Relaxed structures from a DFT study of B on C's site at the 30° Shockley partial in C (Fd-3m)

They can include metastable forms and reference structures, such as a clean host or a free molecule. Learned potentials proposed many of the starting structures, and made any amorphous part.

The defect in the dipole's cell (BC575, net moment 1 μB), relaxed in r2SCAN:
576
Lattice="13.4648 -12.3769 0.6472 12.7765 12.3769 -0.4994 0 0 10.0687" pbc="T T T"
C 7.856 5.917 -0.176
C 10.814 3.851 -0.056
C 16.621 4.382 -0.074
C 12.256 5.909 -0.054
C 16.611 5.914 -0.086
C 9.328 6.43 -0.111
C 18.055 6.433 -0.129
C 9.34 7.982 -0.094
C 9.403 1.783 -0.023
C 13.778 1.799 0.014
C 10.85 2.31 -0.016
C 15.213 2.32 -0.008
C 15.182 3.86 -0.042
C 12.268 4.367 -0.044
C 13.711 6.421 -0.05
C 13.718 7.961 -0.036
C 10.815 8.487 -0.045
C 15.169 8.471 -0.045
C 10.853 10.031 0.002
C 15.191 10.01 -0.01
C 12.327 10.545 0.028
C 8.117 -0.292 0.134
C 12.401 -0.262 0.087
C 9.509 0.238 0.077
C 13.834 0.256 0.069
C 8.143 -1.853 0.206
C 16.838 -1.793 0.181
C 18.378 -4.367 0.313
C 6.736 -3.941 0.311
C 6.735 -2.454 0.302
C 5.28 -4.428 0.373
C 19.853 -3.836 0.384
C 19.845 -2.265 0.368
C 3.85 -1.86 0.466
C 21.37 -1.772 0.597
C 3.883 -0.282 0.558
C 2.502 0.25 0.621
C 2.627 1.815 0.74
C 25.875 -0.264 0.757
C 24.456 0.267 0.791
C 4.129 2.316 0.804
C 21.497 -0.216 0.86
C 4.161 3.862 0.864
C 21.666 2.393 0.991
C 21.682 3.916 1.007
C 5.644 4.357 0.979
C 7.121 6.443 1.046
C 20.225 1.915 1.119
C 8.608 3.842 1.14
C 18.784 4.424 1.116
C 18.78 5.939 1.11
C 6.025 -0.436 1.201
C 7.183 1.745 1.155
C 8.639 2.294 1.188
C 17.372 2.344 1.211
C 13.004 3.854 1.226
C 17.349 3.882 1.176
C 10.071 4.364 1.179
C 14.45 4.37 1.216
C 10.062 5.912 1.167
C 14.438 5.908 1.205
C 11.526 6.424 1.198
C 15.885 6.423 1.185
C 11.538 7.968 1.215
C 15.888 7.955 1.194
C 13 8.479 1.232
C 14.573 -0.257 1.342
C 18.879 -0.21 1.336
C 11.66 0.252 1.336
C 15.998 0.265 1.32
C 11.595 1.795 1.269
C 15.946 1.811 1.256
C 13.038 2.313 1.261
C 13.034 10.022 1.273
C 14.491 10.537 1.276
C 11.749 -10.541 1.38
C 13.206 -10.028 1.383
C 13.239 -8.484 1.428
C 14.702 -7.975 1.446
C 13.235 -3.859 1.443
C 13.201 -2.318 1.411
C 10.289 -1.814 1.419
C 14.642 -1.801 1.405
C 10.229 -0.271 1.362
C 7.347 0.203 1.352
C 10.351 -7.957 1.469
C 10.354 -6.424 1.479
C 14.713 -6.431 1.466
C 11.801 -5.912 1.46
C 16.176 -5.921 1.498
C 11.789 -4.374 1.452
C 16.167 -4.373 1.49
C 8.887 -3.88 1.496
C 17.63 -3.852 1.531
C 8.862 -2.343 1.465
C 17.597 -2.304 1.487
C 6.008 -1.908 1.549
C 19.053 -1.755 1.521
C 20.204 0.437 1.458
C 19.118 -6.454 1.622
C 7.456 -5.931 1.56
C 7.451 -4.413 1.556
C 20.595 -4.368 1.688
C 4.556 -3.915 1.656
C 4.571 -2.392 1.671
C 22.078 -3.871 1.796
C 4.736 0.213 1.793
C 22.109 -2.323 1.851
C 23.611 -1.821 1.914
C 1.783 -0.272 1.86
C 0.365 0.258 1.894
C 23.738 -0.255 2.029
C 22.355 0.278 2.089
C 4.864 1.765 2.059
C 22.389 1.858 2.189
C 6.386 2.247 2.304
C 6.385 3.822 2.287
C 20.959 4.429 2.29
C 7.857 5.917 2.341
C 19.504 2.456 2.364
C 19.502 3.944 2.355
C 7.859 4.353 2.358
C 16.621 4.384 2.444
C 16.611 5.916 2.432
C 9.328 6.429 2.407
C 18.056 6.438 2.39
C 9.34 7.982 2.423
C 18.12 0.287 2.548
C 9.395 1.781 2.498
C 13.779 1.8 2.533
C 18.095 1.851 2.467
C 10.847 2.307 2.503
C 15.213 2.321 2.51
C 10.812 3.85 2.462
C 15.182 3.861 2.476
C 12.267 4.367 2.474
C 12.257 5.909 2.463
C 13.712 6.422 2.468
C 13.72 7.963 2.481
C 10.815 8.486 2.473
C 15.174 8.473 2.472
C 10.853 10.03 2.521
C 15.204 10.015 2.506
C 12.325 10.545 2.548
C 13.913 -10.551 2.627
C 12.406 -0.261 2.606
C 16.727 -0.243 2.601
C 9.47 0.24 2.608
C 13.837 0.257 2.588
C 11.049 -10.013 2.666
C 15.386 -10.036 2.653
C 11.071 -8.474 2.705
C 15.424 -8.493 2.705
C 12.521 -7.965 2.697
C 12.529 -6.426 2.714
C 13.983 -5.914 2.719
C 9.618 -4.385 2.742
C 13.972 -4.373 2.712
C 11.058 -3.864 2.711
C 15.425 -3.858 2.726
C 11.027 -2.324 2.68
C 15.389 -2.316 2.689
C 8.12 -1.834 2.728
C 12.462 -1.805 2.658
C 16.835 -1.79 2.698
C 8.025 -0.3 2.662
C 16.899 -7.99 2.756
C 8.184 -6.433 2.794
C 16.911 -6.437 2.776
C 9.629 -5.915 2.751
C 18.383 -5.926 2.843
C 18.381 -4.363 2.828
C 6.716 -3.896 2.833
C 6.701 -2.352 2.824
C 5.276 -4.416 2.892
C 19.858 -3.835 2.896
C 19.86 -2.265 2.878
C 3.885 -1.859 2.981
C 21.398 -1.781 3.101
C 3.988 -0.302 3.063
C 2.549 0.245 3.121
C 20.272 0.433 3.179
C 25.871 -0.263 3.282
C 21.59 -0.223 3.302
C 24.456 0.267 3.315
C 2.639 1.81 3.252
C 4.134 2.309 3.316
C 4.164 3.86 3.378
C 20.258 1.909 3.536
C 21.681 2.399 3.484
C 21.688 3.919 3.517
C 5.645 4.356 3.494
C 18.786 4.421 3.636
C 18.781 5.937 3.63
C 7.121 6.444 3.563
C 7.161 1.737 3.683
C 8.632 2.289 3.708
C 17.375 2.344 3.729
C 8.604 3.839 3.658
C 13.004 3.854 3.743
C 17.351 3.881 3.696
C 10.07 4.363 3.697
C 14.45 4.37 3.734
C 10.062 5.911 3.684
C 14.437 5.908 3.723
C 11.526 6.423 3.715
C 15.884 6.422 3.704
C 11.538 7.968 3.732
C 15.887 7.953 3.713
C 13.001 8.479 3.749
C 18.969 -0.205 3.773
C 11.664 0.252 3.846
C 16.004 0.266 3.841
C 11.597 1.795 3.785
C 15.949 1.811 3.776
C 13.039 2.313 3.778
C 13.036 10.022 3.789
C 14.494 10.537 3.79
C 11.75 -10.541 3.899
C 13.206 -10.026 3.902
C 13.239 -8.483 3.946
C 13.202 -2.318 3.93
C 10.291 -1.814 3.931
C 14.644 -1.8 3.924
C 10.236 -0.27 3.87
C 14.577 -0.257 3.865
C 7.271 0.202 3.937
C 10.354 -7.954 3.983
C 14.702 -7.973 3.964
C 10.356 -6.423 3.996
C 14.714 -6.429 3.983
C 11.803 -5.911 3.978
C 16.178 -5.918 4.016
C 11.79 -4.374 3.97
C 16.171 -4.369 4.006
C 8.888 -3.881 4.007
C 13.236 -3.859 3.961
C 17.637 -3.847 4.046
C 8.864 -2.344 3.977
C 17.609 -2.295 3.999
C 19.08 -1.744 4.024
C 19.119 -6.454 4.138
C 7.457 -5.932 4.069
C 7.451 -4.414 4.063
C 20.595 -4.366 4.205
C 4.552 -3.918 4.18
C 4.561 -2.399 4.208
C 5.983 -1.905 4.161
C 22.078 -3.87 4.314
C 22.11 -2.322 4.368
C 23.606 -1.819 4.434
C 1.793 -0.272 4.368
C 4.657 0.219 4.377
C 0.373 0.258 4.402
C 5.969 -0.433 4.525
C 23.708 -0.252 4.553
C 22.289 0.291 4.594
C 4.842 1.774 4.588
C 22.368 1.855 4.702
C 6.378 2.258 4.825
C 6.381 3.826 4.806
C 20.964 4.421 4.804
C 19.535 2.376 4.86
C 19.521 3.906 4.861
C 7.858 4.355 4.875
C 7.856 5.917 4.858
C 16.611 5.913 4.95
C 9.328 6.429 4.923
C 18.056 6.433 4.907
C 9.341 7.98 4.939
C 18.212 0.3 5.044
C 9.403 1.783 5.012
C 18.123 1.836 4.976
C 10.85 2.31 5.019
C 15.216 2.32 5.028
C 10.814 3.852 4.979
C 15.183 3.86 4.994
C 12.268 4.367 4.991
C 16.623 4.382 4.962
C 12.256 5.909 4.981
C 13.711 6.421 4.985
C 13.718 7.961 4.999
C 10.816 8.486 4.989
C 15.169 8.471 4.99
C 10.854 10.03 5.037
C 15.191 10.01 5.026
C 13.916 -10.551 5.142
C 12.402 -0.262 5.124
C 16.774 -0.244 5.104
C 9.509 0.238 5.112
C 13.837 0.256 5.106
C 13.78 1.799 5.051
C 12.327 10.545 5.063
C 11.04 -10.017 5.183
C 15.388 -10.037 5.169
C 11.068 -8.476 5.222
C 15.425 -8.493 5.22
C 12.52 -7.966 5.215
C 12.529 -6.426 5.231
C 13.984 -5.914 5.236
C 13.974 -4.371 5.229
C 11.057 -3.863 5.228
C 15.429 -3.856 5.242
C 11.025 -2.324 5.197
C 15.397 -2.313 5.204
C 8.143 -1.853 5.241
C 12.461 -1.804 5.176
C 16.851 -1.787 5.211
C 8.117 -0.292 5.169
C 16.9 -7.991 5.272
C 8.183 -6.432 5.31
C 16.912 -6.438 5.292
C 9.628 -5.916 5.268
C 9.616 -4.384 5.259
C 18.382 -4.362 5.345
C 6.736 -3.94 5.346
C 6.735 -2.454 5.337
C 18.383 -5.926 5.359
C 5.28 -4.428 5.409
C 19.856 -3.832 5.413
C 19.861 -2.258 5.396
C 3.85 -1.859 5.502
C 21.382 -1.78 5.617
C 3.883 -0.282 5.594
C 2.502 0.25 5.656
C 25.876 -0.263 5.794
C 21.526 -0.226 5.817
C 24.457 0.267 5.825
C 2.627 1.815 5.775
C 4.128 2.316 5.838
C 4.16 3.862 5.899
C 21.676 2.393 6.011
C 21.686 3.915 6.036
C 5.644 4.357 6.013
C 20.251 1.899 6.11
C 18.792 4.41 6.146
C 18.784 5.931 6.142
C 7.121 6.444 6.08
C 6.025 -0.436 6.236
C 20.252 0.432 6.157
C 7.183 1.745 6.19
C 8.639 2.295 6.223
C 17.386 2.337 6.244
C 8.607 3.842 6.174
C 17.357 3.876 6.209
C 10.071 4.365 6.214
C 10.062 5.913 6.202
C 14.438 5.908 6.24
C 11.526 6.425 6.233
C 15.886 6.422 6.22
C 11.537 7.969 6.25
C 15.889 7.954 6.229
C 11.596 1.795 6.303
C 15.958 1.809 6.29
C 13.039 2.312 6.296
C 13.005 3.854 6.261
C 14.451 4.37 6.251
C 13 8.48 6.267
C 13.033 10.023 6.309
C 14.49 10.537 6.312
C 11.747 -10.541 6.414
C 13.205 -10.028 6.418
C 13.204 -2.317 6.445
C 14.649 -1.8 6.439
C 10.229 -0.271 6.397
C 14.589 -0.257 6.376
C 18.952 -0.214 6.366
C 7.346 0.203 6.386
C 11.661 0.251 6.371
C 16.026 0.266 6.352
C 13.239 -8.484 6.462
C 10.352 -7.957 6.501
C 14.702 -7.974 6.48
C 10.355 -6.425 6.513
C 14.714 -6.43 6.5
C 11.802 -5.911 6.494
C 16.178 -5.919 6.532
C 11.79 -4.374 6.486
C 16.171 -4.37 6.523
C 8.887 -3.881 6.53
C 13.237 -3.858 6.477
C 8.862 -2.344 6.499
C 17.61 -2.298 6.519
C 10.29 -1.815 6.454
C 7.457 -5.934 6.593
C 7.451 -4.415 6.59
C 17.636 -3.849 6.564
C 6.008 -1.908 6.584
C 19.076 -1.754 6.557
C 19.118 -6.453 6.655
C 20.594 -4.366 6.722
C 4.557 -3.916 6.691
C 4.572 -2.392 6.706
C 22.077 -3.872 6.829
C 4.736 0.213 6.828
C 22.109 -2.327 6.882
C 23.606 -1.819 6.948
C 1.78 -0.271 6.896
C 0.361 0.258 6.931
C 23.721 -0.253 7.059
C 22.325 0.286 7.112
C 4.864 1.765 7.093
C 22.376 1.856 7.225
C 6.385 2.247 7.338
C 6.385 3.823 7.321
C 20.963 4.423 7.323
C 19.52 2.417 7.4
C 19.513 3.922 7.384
C 7.858 4.354 7.392
C 7.856 5.918 7.376
C 9.327 6.431 7.442
C 18.058 6.432 7.423
C 9.395 1.781 7.532
C 18.116 1.841 7.504
C 10.847 2.307 7.537
C 15.219 2.318 7.544
C 10.812 3.851 7.496
C 15.186 3.859 7.509
C 12.268 4.367 7.508
C 16.626 4.38 7.478
C 12.256 5.909 7.498
C 16.613 5.913 7.466
C 13.712 6.422 7.502
C 9.338 7.984 7.459
C 13.72 7.963 7.515
C 10.813 8.488 7.508
C 15.174 8.473 7.506
C 15.204 10.015 7.54
C 12.409 -0.261 7.638
C 16.763 -0.245 7.636
C 9.47 0.24 7.642
C 13.844 0.256 7.62
C 18.183 0.294 7.596
C 13.783 1.799 7.566
C 10.848 10.033 7.556
C 12.321 10.546 7.583
C 13.91 -10.551 7.662
C 11.041 -10.015 7.701
C 15.384 -10.036 7.688
C 11.069 -8.474 7.74
C 15.423 -8.493 7.74
C 12.52 -7.966 7.732
C 12.529 -6.426 7.748
C 13.973 -4.372 7.746
C 11.058 -3.864 7.745
C 11.028 -2.324 7.713
C 15.395 -2.314 7.722
C 12.464 -1.805 7.691
C 16.847 -1.791 7.732
C 8.025 -0.301 7.696
C 16.898 -7.99 7.79
C 8.185 -6.437 7.827
C 16.911 -6.438 7.81
C 9.629 -5.917 7.785
C 13.983 -5.914 7.753
C 9.619 -4.386 7.776
C 15.428 -3.858 7.759
C 8.12 -1.835 7.762
C 18.382 -5.927 7.877
C 5.278 -4.42 7.926
C 18.38 -4.365 7.863
C 6.717 -3.898 7.867
C 19.855 -3.836 7.933
C 6.702 -2.353 7.858
C 19.857 -2.267 7.92
C 3.884 -1.859 8.016
C 21.393 -1.789 8.13
C 3.988 -0.302 8.098
C 2.548 0.245 8.156
C 21.563 -0.255 8.3
C 25.86 -0.263 8.318
C 2.638 1.81 8.286
C 24.436 0.268 8.351
C 4.133 2.308 8.351
C 4.163 3.859 8.413
C 21.673 2.41 8.531
C 5.644 4.356 8.529
B 20.243 0.427 8.569
C 20.251 1.94 8.627
C 21.691 3.923 8.554
C 7.12 6.444 8.598
C 7.161 1.737 8.717
C 8.632 2.289 8.742
C 8.604 3.839 8.692
C 17.354 3.876 8.729
C 10.069 4.363 8.731
C 18.79 4.409 8.671
C 10.061 5.912 8.719
C 18.784 5.93 8.663
C 11.526 6.424 8.75
C 15.884 6.421 8.737
C 15.887 7.952 8.747
C 11.597 1.795 8.818
C 15.953 1.809 8.809
C 13.04 2.313 8.811
C 17.38 2.338 8.766
C 13.005 3.854 8.776
C 14.451 4.369 8.767
C 14.438 5.907 8.756
C 11.537 7.968 8.766
C 13 8.479 8.783
C 13.034 10.022 8.822
C 14.493 10.537 8.824
C 11.74 -10.542 8.935
C 13.201 -10.028 8.937
C 10.236 -0.27 8.903
C 14.582 -0.257 8.895
C 18.929 -0.243 8.926
C 11.665 0.251 8.879
C 16.013 0.264 8.875
C 13.237 -8.485 8.98
C 10.354 -7.952 9.019
C 14.7 -7.975 8.998
C 10.357 -6.422 9.031
C 14.712 -6.431 9.018
C 11.803 -5.91 9.012
C 16.176 -5.921 9.05
C 11.79 -4.374 9.004
C 16.168 -4.375 9.041
C 8.888 -3.881 9.041
C 13.236 -3.859 8.995
C 8.864 -2.344 9.01
C 13.203 -2.318 8.962
C 17.602 -2.312 9.04
C 10.291 -1.815 8.965
C 14.646 -1.801 8.957
C 7.271 0.201 8.971
C 7.457 -5.936 9.102
C 7.451 -4.416 9.096
C 17.629 -3.856 9.083
C 19.061 -1.769 9.082
C 19.118 -6.454 9.172
C 20.593 -4.366 9.242
C 4.553 -3.919 9.213
C 4.562 -2.4 9.241
C 5.983 -1.905 9.194
C 22.073 -3.867 9.352
C 22.102 -2.316 9.407
C 1.791 -0.272 9.401
C 4.657 0.219 9.411
C 0.37 0.258 9.435
C 23.596 -1.816 9.472
C 5.97 -0.433 9.558
C 23.685 -0.251 9.597
C 4.843 1.774 9.622
C 22.247 0.302 9.655
C 22.356 1.861 9.746
C 6.381 3.826 9.84
C 20.96 4.423 9.844
C 6.378 2.258 9.859
C 19.523 2.386 9.931
C 19.513 3.912 9.915
C 7.858 4.354 9.909
C 18.11 1.834 10.022
C 18.167 0.285 10.118
C 13.914 -10.551 10.176
C 11.035 -10.018 10.222
C 15.387 -10.038 10.202
C 12.519 -7.967 10.25
C 11.025 -2.324 10.231
C 15.39 -2.317 10.24
C 12.46 -1.805 10.209
C 16.748 -0.246 10.154
C 11.065 -8.476 10.258
C 15.424 -8.494 10.255
C 16.899 -7.992 10.306
C 8.182 -6.432 10.346
C 12.528 -6.426 10.266
C 16.91 -6.44 10.327
C 9.628 -5.915 10.303
C 13.982 -5.915 10.271
C 9.616 -4.384 10.294
C 13.971 -4.373 10.263
C 11.056 -3.863 10.262
C 15.425 -3.86 10.277
C 18.382 -5.928 10.395
